Relaxed structures: Fm-3m GeTe(110) on Pnma LaYO3(100)

2 cells of GeTe(110) on 1 of LaYO3(100), with [001] along [001]; the film is strained by +0.9% and −1.3% in the plane and +0.0% along its normal. The learned potential PET-MAD placed the film on the substrate, for up to three pairs of terminations. DFT then relaxed up to 6 Å on each side of the interface, with the rest of the substrate held and the rest of the film rigid, and the same atoms of each slab alone.

The interface (22 Ge, 12 La, 36 O, 22 Te and 12 Y atoms), relaxed in r2SCAN+rVV10:
104
Lattice="5.8676 0 0 0 8.4871 0 0 0 53.76" pbc="T T F"
O 5.118 0.135 6.991
O 5.119 4.106 6.993
O 2.282 2.12 7.458
La 5.817 6.365 7.642
Y 3.102 0.098 7.851
La 0.062 2.122 7.945
Y 3.101 4.144 7.853
O 3.574 6.364 8.063
O 1.266 4.877 9.015
O 1.265 7.856 9.011
O 4.008 0.545 9.724
O 4.009 3.692 9.723
O 0.772 2.121 10.402
La 2.799 6.365 10.488
Y 0.029 0.01 10.806
Y 0.031 4.232 10.807
O 5.147 6.366 11.107
La 3.021 2.121 11.167
O 1.808 4.83 12.01
O 1.808 7.901 12.01
O 4.741 0.587 12.691
O 4.741 3.657 12.691
O 2.17 2.122 13.505
La 0.093 6.365 13.567
Y 2.934 0 13.869
Y 2.934 4.244 13.869
La 5.774 2.122 14.171
O 3.697 6.365 14.233
O 1.126 4.83 15.047
O 1.126 7.901 15.047
O 4.06 0.587 15.728
O 4.06 3.657 15.728
O 0.764 2.122 16.543
La 2.841 6.365 16.605
Y 0 0 16.907
Y 0 4.244 16.907
La 3.027 2.122 17.209
O 5.104 6.365 17.27
O 1.808 4.83 18.085
O 1.808 7.901 18.085
O 4.741 0.587 18.766
O 4.741 3.657 18.766
O 2.186 2.114 19.601
La 0.052 6.356 19.733
Y 2.932 0.001 19.907
Y 2.93 4.232 19.915
La 5.773 2.133 20.243
O 3.61 6.36 20.254
O 1.122 4.736 21.094
O 1.157 7.94 21.137
O 4.084 0.561 21.813
O 4.066 3.653 21.805
O 0.684 2.122 22.566
La 2.936 6.383 22.635
O 5.187 6.351 22.707
Y 0.021 4.307 22.946
Y 0.028 8.43 22.952
La 2.901 2.088 23.156
O 1.972 4.652 24.031
O 2.024 8.332 23.97
Te 4.852 3.256 25.716
Ge 1.907 3.717 25.71
Te 4.871 7.55 25.832
Ge 1.932 7.705 25.788
Te 1.949 1.176 27.847
Ge 4.812 1.241 27.819
Te 1.943 5.376 27.891
Ge 4.82 5.562 27.907
Te 4.877 7.529 29.932
Ge 1.865 7.792 29.941
Te 4.876 3.266 29.952
Ge 1.844 3.466 29.973
Te 1.933 1.158 32.055
Ge 4.766 1.359 32.053
Te 1.933 5.401 32.055
Ge 4.766 5.602 32.053
Te 4.867 3.28 34.156
Ge 1.832 3.481 34.154
Te 4.867 7.523 34.156
Ge 1.832 7.724 34.154
Te 1.933 1.158 36.257
Ge 4.766 1.359 36.255
Te 1.933 5.401 36.257
Ge 4.766 5.602 36.255
Te 4.867 3.28 38.358
Ge 1.832 3.481 38.356
Te 4.867 7.523 38.358
Ge 1.832 7.724 38.356
Te 1.933 1.158 40.459
Ge 4.766 1.359 40.457
Te 1.933 5.401 40.459
Ge 4.766 5.602 40.457
Ge 1.738 3.404 42.419
Ge 1.738 7.648 42.419
Te 4.886 3.275 42.519
Te 4.886 7.518 42.519
Te 1.959 1.119 44.656
Te 1.959 5.362 44.656
Ge 4.783 1.212 44.9
Ge 4.783 5.455 44.9
Ge 1.739 3.271 46.486
Ge 1.739 7.515 46.486
Te 4.917 3.27 46.785
Te 4.917 7.514 46.785

The strained slab of Fm-3m GeTe(110) alone (22 Ge and 22 Te atoms), relaxed in r2SCAN+rVV10:
44
Lattice="5.8676 0 0 0 8.4871 0 0 0 34.56" pbc="T T F"
Te 4.961 3.233 6.761
Te 4.961 7.476 6.761
Ge 1.754 3.228 7.04
Ge 1.754 7.472 7.04
Ge 4.824 1.189 8.661
Ge 4.824 5.433 8.661
Te 1.998 1.083 8.872
Te 1.998 5.326 8.872
Te 4.916 3.247 10.986
Te 4.916 7.491 10.986
Ge 1.758 3.384 11.121
Ge 1.758 7.628 11.121
Te 1.971 1.145 13.079
Ge 4.804 1.346 13.077
Te 1.971 5.388 13.079
Ge 4.804 5.589 13.077
Te 4.905 3.267 15.18
Ge 1.87 3.467 15.178
Te 4.905 7.51 15.18
Ge 1.87 7.711 15.178
Te 1.971 1.145 17.281
Ge 4.804 1.346 17.279
Te 1.971 5.388 17.281
Ge 4.804 5.589 17.279
Te 4.905 3.267 19.382
Ge 1.87 3.467 19.38
Te 4.905 7.51 19.382
Ge 1.87 7.711 19.38
Te 1.971 1.145 21.483
Ge 4.804 1.346 21.481
Te 1.971 5.388 21.483
Ge 4.804 5.589 21.481
Ge 1.776 3.391 23.443
Ge 1.776 7.635 23.443
Te 4.925 3.261 23.542
Te 4.925 7.505 23.542
Te 1.998 1.105 25.679
Te 1.998 5.349 25.679
Ge 4.821 1.199 25.924
Ge 4.821 5.442 25.924
Ge 1.777 3.258 27.509
Ge 1.777 7.502 27.509
Te 4.955 3.257 27.808
Te 4.955 7.501 27.808
